Relaxed point defects in Li3SrMnN3 (R-3)

Each is one defect in a periodic cell, named by the atoms that it adds and removes. Nearby atoms may have rearranged, and its site needn't be the most stable one. Unless it was free, the lattice is the bulk crystal's, which may come from another functional.

One N vacancy (Li42Mn14N41Sr14, net moment 1 μB), relaxed in r2SCAN:
111
Lattice="2.9111 8.4036 -6.3269 8.7333 1.6807 6.3269 17.4665 3.3614 -6.3269" pbc="T T T"
Mn 17.467 10.094 -10.749
Mn 11.707 9.99 -8.313
Mn 17.481 10.089 -8.233
N 19.549 6.532 -7.775
N 16.61 8.628 -7.777
N 13.43 10.125 -7.756
N 19.18 10.062 -7.78
N 22.471 11.565 -7.784
N 10.687 8.596 -7.727
Li 18.16 5.176 -7
Li 15.773 6.901 -7.001
Li 6.814 8.101 -7.011
Li 12.61 8.08 -6.978
Li 18.467 8.11 -6.998
Li 15.282 10.214 -7.015
Li 21.075 10.226 -7.002
Li 24.507 11.929 -7.007
Li 10.43 4.867 -5.661
Li 16.243 4.874 -5.651
Li 8.026 6.594 -5.651
Li 13.349 9.9 -5.664
Li 19.163 9.925 -5.65
Li 13.859 6.595 -5.644
Li 19.679 6.609 -5.645
Li 4.82 8.71 -5.648
Li 10.66 8.694 -5.649
Li 16.476 8.711 -5.646
Li 22.241 8.716 -5.611
Li 25.002 9.926 -5.621
Li 22.587 11.64 -5.647
N 15.427 3.146 -4.882
N 6.646 5.238 -4.872
N 12.469 5.238 -4.879
N 18.293 5.242 -4.88
N 4.119 6.752 -4.879
N 15.766 6.754 -4.882
N 21.583 6.759 -4.87
N 6.688 8.185 -4.877
N 12.513 8.174 -4.864
N 18.339 8.185 -4.878
N 24.168 8.183 -4.884
N 15.386 10.29 -4.871
N 21.195 10.292 -4.869
N 24.503 11.794 -4.88
N 9.929 6.727 -4.844
Mn 5.817 6.726 -4.427
Mn 11.641 6.714 -4.417
Mn 17.465 6.727 -4.428
Mn 23.284 6.726 -4.433
Sr 5.772 3.35 -3.311
Sr 11.619 3.341 -3.231
Sr 17.459 3.371 -3.247
Sr 8.728 8.414 -3.246
Sr 14.566 8.407 -3.242
Sr 20.356 8.421 -3.215
Sr 26.196 8.416 -3.222
Sr 8.761 5.047 -3.13
Sr 14.543 5.042 -3.094
Sr 2.902 5.055 -3.076
Sr 20.367 5.055 -3.081
Sr 11.65 10.077 -3.075
Sr 17.492 10.095 -3.075
Sr 23.283 10.103 -3.058
Mn 5.818 6.721 -1.919
Mn 11.64 6.725 -1.901
Mn 17.455 6.72 -1.91
Mn 23.285 6.724 -1.903
N 13.75 3.171 -1.456
N 4.946 5.263 -1.452
N 16.586 5.259 -1.468
N 22.413 5.262 -1.453
N 7.517 6.664 -1.452
N 19.155 6.694 -1.454
N 24.986 6.699 -1.452
N 16.616 8.195 -1.452
N 4.601 1.653 -1.44
N 10.771 5.267 -1.437
N 13.338 6.701 -1.448
N 10.809 8.208 -1.45
N 22.459 8.206 -1.444
N 13.676 10.31 -1.447
Li 4.142 3.535 -0.682
Li 15.773 3.541 -0.689
Li 18.456 4.745 -0.684
Li 24.278 4.742 -0.678
Li 12.661 4.752 -0.686
Li 9.425 6.838 -0.684
Li 15.24 6.849 -0.686
Li 21.069 6.854 -0.68
Li 12.862 8.581 -0.68
Li 18.648 8.577 -0.676
Li 6.451 1.627 -0.65
Li 10.186 3.511 -0.609
Li 6.721 4.856 -0.6
Li 4.558 1.521 0.688
Li 13.862 3.221 0.661
Li 22.281 5.341 0.679
Li 10.646 5.37 0.696
Li 16.465 5.35 0.65
Li 13.317 6.566 0.668
Li 10.941 8.279 0.675
Li 8.064 3.24 0.76
N 6.649 1.884 1.432
N 15.749 3.414 1.412
N 12.513 4.828 1.446
N 18.33 4.846 1.413
N 9.945 3.392 1.468
N 9.559 6.926 1.454
Mn 11.647 3.363 1.907
Mn 17.449 3.392 1.882
Mn 11.638 3.365 4.426
